Relaxed surfaces of Hf2CuGa3 (Cm)

Miller indices refer to the conventional cell with roughly a = 9.8 Å, b = 4.1 Å, c = 6.5 Å, beta = 130.9°. A slab's termination, or an adsorbate's site, needn't be the most stable one. Unless it was free, the lattice is the bulk crystal's, which may come from another functional.

A (111) slab (4 Cu, 12 Ga and 8 Hf atoms), relaxed in RPBE with the first 12 atoms held:
24
Lattice="5.4308 0 0 2.36 7.384 0 0 0 24.1132" pbc="T T F"
Ga 4.484 2.743 10.082
Ga 2.608 4.448 10.389
Hf 2.382 7.377 10.365
Ga 2.679 0.862 11.038
Hf 5.326 5.296 11.122
Cu 1.087 2.629 11.449
Ga 2.906 5.568 12.664
Hf 3.875 2.818 12.947
Ga 6.461 7.273 12.971
Ga 6.532 3.687 13.62
Hf 1.388 0.737 13.704
Cu 4.94 5.455 14.031
Ga 2.974 7.235 7.498
Ga 4.199 1.742 7.647
Hf 4.03 4.622 8.014
Ga 6.712 5.289 8.202
Hf 1.499 2.39 8.63
Cu 5.142 7.169 8.769
Ga 4.107 0.916 15.425
Hf 2.272 5.664 15.442
Ga 2.466 2.877 15.859
Hf 5.192 3.537 16.02
Cu 1.019 0.848 16.366
Ga 4.962 6.286 16.433

A (111) slab (4 Cu, 12 Ga and 8 Hf atoms), relaxed in RPBE with the first 12 atoms held:
24
Lattice="5.4308 0 0 2.36 7.384 0 0 0 24.1132" pbc="T T F"
Ga 2.974 7.235 6.248
Ga 4.199 1.742 6.397
Hf 4.03 4.622 6.764
Ga 6.712 5.289 6.952
Hf 1.499 2.39 7.38
Cu 5.142 7.169 7.519
Ga 4.484 2.743 8.832
Ga 2.608 4.448 9.139
Hf 2.382 7.377 9.115
Ga 2.679 0.862 9.788
Hf 5.326 5.296 9.872
Cu 1.087 2.629 10.199
Ga 2.927 5.548 11.402
Hf 3.941 2.788 11.784
Ga 6.483 7.292 11.756
Ga 1.209 3.615 12.391
Hf 1.397 0.684 12.507
Cu 4.993 5.434 12.742
Ga 4.145 0.88 14.238
Hf 2.308 5.625 14.192
Ga 2.514 2.85 14.679
Hf 5.239 3.507 14.767
Cu 1.063 0.818 15.159
Ga 4.996 6.245 15.167

A (111) slab (4 Cu, 12 Ga and 8 Hf atoms), relaxed in RPBE with the first 12 atoms held:
24
Lattice="5.4308 0 0 2.36 7.384 0 0 0 24.1132" pbc="T T F"
Ga 4.962 6.286 6.43
Cu 1.019 0.848 6.497
Hf 5.192 3.537 6.844
Ga 2.466 2.877 7.005
Ga 4.107 0.916 7.439
Hf 2.272 5.664 7.421
Cu 4.94 5.455 8.832
Hf 1.388 0.737 9.159
Ga 6.532 3.687 9.243
Hf 3.875 2.818 9.916
Ga 6.461 7.273 9.892
Ga 2.906 5.568 10.199
Cu 1.068 2.653 11.425
Hf 5.261 5.36 11.817
Ga 2.67 0.879 11.89
Hf 5.424 0.072 12.481
Ga 2.511 4.529 12.49
Ga 4.43 2.773 12.774
Cu 5.096 7.224 14.167
Hf 1.436 2.459 14.254
Ga 6.658 5.342 14.713
Hf 3.975 4.672 14.846
Ga 4.14 1.816 15.235
Ga 2.899 7.302 15.356

A (111) slab with H added as an adsorbate (8 Cu, 24 Ga, 1 H and 16 Hf atoms), relaxed in RPBE with the first 24 atoms held:
49
Lattice="-3.0708 7.384 0 -7.7908 -7.384 0 0 0 24.1132" pbc="T T F"
Ga -10.247 -0.149 6.248
Ga -4.817 -0.149 6.248
Ga -6.663 1.742 6.397
Ga -1.232 1.742 6.397
Hf -9.192 -2.762 6.764
Hf -3.761 -2.762 6.764
Ga -6.51 -2.095 6.952
Ga -4.15 5.289 6.952
Hf -6.292 -4.994 7.38
Hf -3.932 2.39 7.38
Cu -8.08 -0.215 7.519
Cu -2.649 -0.215 7.519
Ga -8.738 -4.641 8.832
Ga -6.378 2.743 8.832
Ga -5.183 -2.936 9.139
Hf -10.839 -0.007 9.115
Hf -5.409 -0.007 9.115
Ga -2.823 4.448 9.139
Ga -8.182 0.862 9.788
Ga -2.752 0.862 9.788
Hf -7.896 -2.088 9.872
Hf -2.465 -2.088 9.872
Cu -6.704 -4.755 10.199
Cu -4.344 2.629 10.199
Ga -4.858 -1.842 11.415
Ga -2.496 5.544 11.412
Ga -6.732 -0.095 11.736
Ga -1.313 -0.101 11.754
Hf -6.912 2.783 11.783
Hf -1.483 2.782 11.786
Ga -6.579 -3.758 12.387
Ga -4.206 3.609 12.388
Hf -9.489 0.702 12.466
Hf -4.027 0.681 12.492
Cu -8.21 -1.93 12.742
Cu -2.787 -1.955 12.751
Hf -5.466 -1.826 14.249
Ga -6.621 0.835 14.208
Ga -1.34 0.879 14.235
Hf -3.122 5.607 14.206
Ga -5.246 -4.631 14.61
Ga -2.908 2.868 14.698
Hf -7.96 -3.83 14.777
Hf -5.62 3.5 14.756
Ga -8.354 -1.015 15.075
Cu -9.908 0.889 15.146
Ga -2.782 -1.167 15.194
Cu -4.299 0.808 15.162
H -6.777 -2.466 15.644

A (111) slab with H added as an adsorbate (8 Cu, 24 Ga, 1 H and 16 Hf atoms), relaxed in RPBE with the first 24 atoms held:
49
Lattice="-3.0708 7.384 0 -7.7908 -7.384 0 0 0 24.1132" pbc="T T F"
Ga -10.247 -0.149 6.248
Ga -4.817 -0.149 6.248
Ga -6.663 1.742 6.397
Ga -1.232 1.742 6.397
Hf -9.192 -2.762 6.764
Hf -3.761 -2.762 6.764
Ga -6.51 -2.095 6.952
Ga -4.15 5.289 6.952
Hf -6.292 -4.994 7.38
Hf -3.932 2.39 7.38
Cu -8.08 -0.215 7.519
Cu -2.649 -0.215 7.519
Ga -8.738 -4.641 8.832
Ga -6.378 2.743 8.832
Ga -5.183 -2.936 9.139
Hf -10.839 -0.007 9.115
Hf -5.409 -0.007 9.115
Ga -2.823 4.448 9.139
Ga -8.182 0.862 9.788
Ga -2.752 0.862 9.788
Hf -7.896 -2.088 9.872
Hf -2.465 -2.088 9.872
Cu -6.704 -4.755 10.199
Cu -4.344 2.629 10.199
Ga -4.874 -1.83 11.403
Ga -2.497 5.563 11.4
Ga -1.301 -0.084 11.733
Ga -6.74 -0.08 11.761
Hf -6.932 2.799 11.756
Hf -1.507 2.8 11.77
Ga -6.626 -3.767 12.397
Ga -4.227 3.63 12.388
Hf -4.032 0.694 12.506
Hf -9.465 0.692 12.561
Cu -2.796 -1.931 12.734
Cu -8.237 -1.943 12.757
Hf -5.5 -1.741 14.196
Ga -6.662 0.904 14.23
Ga -1.323 0.905 14.175
Hf -3.159 5.679 14.177
Ga -5.233 -4.526 14.53
Ga -2.9 2.909 14.661
Hf -5.615 3.544 14.767
Hf -7.94 -3.894 14.906
Ga -8.273 -1.05 15.125
Ga -2.809 -1.107 15.159
Cu -4.333 0.87 15.162
Cu -6.849 -6.468 15.323
H -7.492 -5.264 16.324

A (111) slab with H added as an adsorbate (8 Cu, 24 Ga, 1 H and 16 Hf atoms), relaxed in RPBE with the first 24 atoms held:
49
Lattice="-3.0708 7.384 0 -7.7908 -7.384 0 0 0 24.1132" pbc="T T F"
Ga -8.259 -1.098 6.43
Ga -2.828 -1.098 6.43
Cu -9.843 0.848 6.497
Cu -4.412 0.848 6.497
Hf -8.03 -3.847 6.844
Hf -5.67 3.537 6.844
Ga -5.325 -4.507 7.005
Ga -2.965 2.877 7.005
Hf -5.519 -1.72 7.421
Ga -6.755 0.916 7.439
Ga -1.324 0.916 7.439
Hf -3.159 5.664 7.421
Cu -8.282 -1.929 8.832
Cu -2.851 -1.929 8.832
Ga -6.689 -3.697 9.243
Hf -9.474 0.737 9.159
Hf -4.043 0.737 9.159
Ga -4.329 3.687 9.243
Ga -6.761 -0.111 9.892
Ga -1.33 -0.111 9.892
Hf -6.986 2.818 9.916
Hf -1.556 2.818 9.916
Ga -4.885 -1.816 10.199
Ga -2.525 5.568 10.199
Cu -6.739 -4.71 11.442
Cu -4.343 2.66 11.417
Hf -7.973 -2.01 11.804
Hf -2.536 -2.022 11.838
Ga -8.198 0.906 11.871
Ga -2.745 0.887 11.894
Hf -5.414 0.082 12.429
Hf -7.783 -7.309 12.462
Ga -5.288 -2.858 12.503
Ga -2.927 4.535 12.493
Ga -8.784 -4.6 12.804
Ga -6.434 2.758 12.759
Cu -8.269 -0.107 14.123
Cu -2.552 -0.146 14.152
Hf -4.004 2.459 14.241
Hf -6.342 -4.812 14.39
Ga -6.606 -1.884 14.629
Ga -4.244 5.271 14.77
Hf -3.895 -2.842 14.895
Hf -9.259 -2.668 14.85
Ga -6.638 1.586 15.106
Ga -4.69 -0.145 15.32
Ga -1.301 1.889 15.298
Ga -10.446 -0.063 15.371
H -5.224 -3.98 15.846

A (111) slab with H added as an adsorbate (8 Cu, 24 Ga, 1 H and 16 Hf atoms), relaxed in RPBE with the first 24 atoms held:
49
Lattice="-3.0708 7.384 0 -7.7908 -7.384 0 0 0 24.1132" pbc="T T F"
Ga -10.247 -0.149 6.248
Ga -4.817 -0.149 6.248
Ga -6.663 1.742 6.397
Ga -1.232 1.742 6.397
Hf -9.192 -2.762 6.764
Hf -3.761 -2.762 6.764
Ga -6.51 -2.095 6.952
Ga -4.15 5.289 6.952
Hf -6.292 -4.994 7.38
Hf -3.932 2.39 7.38
Cu -8.08 -0.215 7.519
Cu -2.649 -0.215 7.519
Ga -8.738 -4.641 8.832
Ga -6.378 2.743 8.832
Ga -5.183 -2.936 9.139
Hf -10.839 -0.007 9.115
Hf -5.409 -0.007 9.115
Ga -2.823 4.448 9.139
Ga -8.182 0.862 9.788
Ga -2.752 0.862 9.788
Hf -7.896 -2.088 9.872
Hf -2.465 -2.088 9.872
Cu -6.704 -4.755 10.199
Cu -4.344 2.629 10.199
Ga -4.849 -1.823 11.39
Ga -2.504 5.568 11.405
Ga -6.736 -0.105 11.716
Ga -1.298 -0.071 11.759
Hf -1.502 2.803 11.78
Hf -6.947 2.797 11.857
Ga -6.608 -3.736 12.37
Ga -4.224 3.623 12.398
Hf -4.037 0.693 12.526
Hf -9.44 0.717 12.561
Cu -8.237 -1.924 12.745
Cu -2.783 -1.935 12.735
Hf -5.496 -1.764 14.162
Ga -6.689 0.869 14.159
Ga -1.278 0.906 14.241
Hf -3.097 5.649 14.204
Ga -2.912 2.866 14.709
Ga -5.269 -4.496 14.788
Hf -7.979 -3.848 14.758
Hf -5.624 3.521 14.81
Ga -2.787 -1.111 15.146
Ga -8.201 -1.099 15.173
Cu -9.805 0.843 15.189
Cu -4.365 0.824 15.172
H -6.852 2.441 15.928

A (111) slab with N added as an adsorbate (8 Cu, 24 Ga, 16 Hf and 1 N atoms), relaxed in RPBE with the first 24 atoms held:
49
Lattice="-3.0708 7.384 0 -7.7908 -7.384 0 0 0 24.1132" pbc="T T F"
Ga -10.247 -0.149 6.248
Ga -4.817 -0.149 6.248
Ga -6.663 1.742 6.397
Ga -1.232 1.742 6.397
Hf -9.192 -2.762 6.764
Hf -3.761 -2.762 6.764
Ga -6.51 -2.095 6.952
Ga -4.15 5.289 6.952
Hf -6.292 -4.994 7.38
Hf -3.932 2.39 7.38
Cu -8.08 -0.215 7.519
Cu -2.649 -0.215 7.519
Ga -8.738 -4.641 8.832
Ga -6.378 2.743 8.832
Ga -5.183 -2.936 9.139
Hf -10.839 -0.007 9.115
Hf -5.409 -0.007 9.115
Ga -2.823 4.448 9.139
Ga -8.182 0.862 9.788
Ga -2.752 0.862 9.788
Hf -7.896 -2.088 9.872
Hf -2.465 -2.088 9.872
Cu -6.704 -4.755 10.199
Cu -4.344 2.629 10.199
Ga -4.851 -1.861 11.448
Ga -2.528 5.548 11.384
Ga -6.734 -0.128 11.724
Ga -1.306 -0.089 11.745
Hf -6.91 2.775 11.754
Hf -1.483 2.798 11.785
Ga -6.578 -3.738 12.402
Ga -4.207 3.603 12.391
Hf -9.474 0.69 12.473
Hf -4.01 0.685 12.475
Cu -8.279 -1.962 12.726
Cu -2.772 -1.95 12.77
Ga -6.541 0.876 14.095
Ga -1.342 0.876 14.201
Hf -3.137 5.603 14.178
Hf -5.426 -1.828 14.448
Ga -5.218 -4.705 14.541
Ga -2.922 2.872 14.739
Hf -5.624 3.497 14.767
Hf -7.934 -3.818 14.878
Ga -8.321 -0.943 15.052
Ga -2.717 -1.16 15.235
Cu -4.26 0.805 15.162
Cu -9.936 0.874 15.191
N -6.958 -2.278 15.695

A (111) slab with N added as an adsorbate (8 Cu, 24 Ga, 16 Hf and 1 N atoms), relaxed in RPBE with the first 24 atoms held:
49
Lattice="-3.0708 7.384 0 -7.7908 -7.384 0 0 0 24.1132" pbc="T T F"
Ga -8.259 -1.098 6.43
Ga -2.828 -1.098 6.43
Cu -9.843 0.848 6.497
Cu -4.412 0.848 6.497
Hf -8.03 -3.847 6.844
Hf -5.67 3.537 6.844
Ga -5.325 -4.507 7.005
Ga -2.965 2.877 7.005
Hf -5.519 -1.72 7.421
Ga -6.755 0.916 7.439
Ga -1.324 0.916 7.439
Hf -3.159 5.664 7.421
Cu -8.282 -1.929 8.832
Cu -2.851 -1.929 8.832
Ga -6.689 -3.697 9.243
Hf -9.474 0.737 9.159
Hf -4.043 0.737 9.159
Ga -4.329 3.687 9.243
Ga -6.761 -0.111 9.892
Ga -1.33 -0.111 9.892
Hf -6.986 2.818 9.916
Hf -1.556 2.818 9.916
Ga -4.885 -1.816 10.199
Ga -2.525 5.568 10.199
Cu -6.755 -4.735 11.447
Cu -4.319 2.64 11.403
Hf -7.954 -2.049 11.775
Hf -2.508 -2.042 11.783
Ga -8.194 0.906 11.892
Ga -2.751 0.853 11.864
Hf -7.793 -7.342 12.475
Ga -5.263 -2.897 12.501
Hf -5.425 0.05 12.489
Ga -2.907 4.519 12.483
Ga -6.363 2.757 12.732
Ga -8.803 -4.637 12.815
Cu -8.267 -0.205 14.069
Cu -2.638 -0.211 14.096
Hf -3.924 2.412 14.209
Hf -6.372 -4.864 14.487
Ga -6.582 -1.889 14.608
Ga -4.214 5.258 14.714
Hf -9.239 -2.745 14.876
Hf -3.895 -2.861 14.977
Ga -6.563 1.453 15.105
Ga -1.323 1.765 15.31
Ga -10.391 -0.153 15.405
Ga -4.599 -0.165 15.593
N -4.776 -4.515 15.69
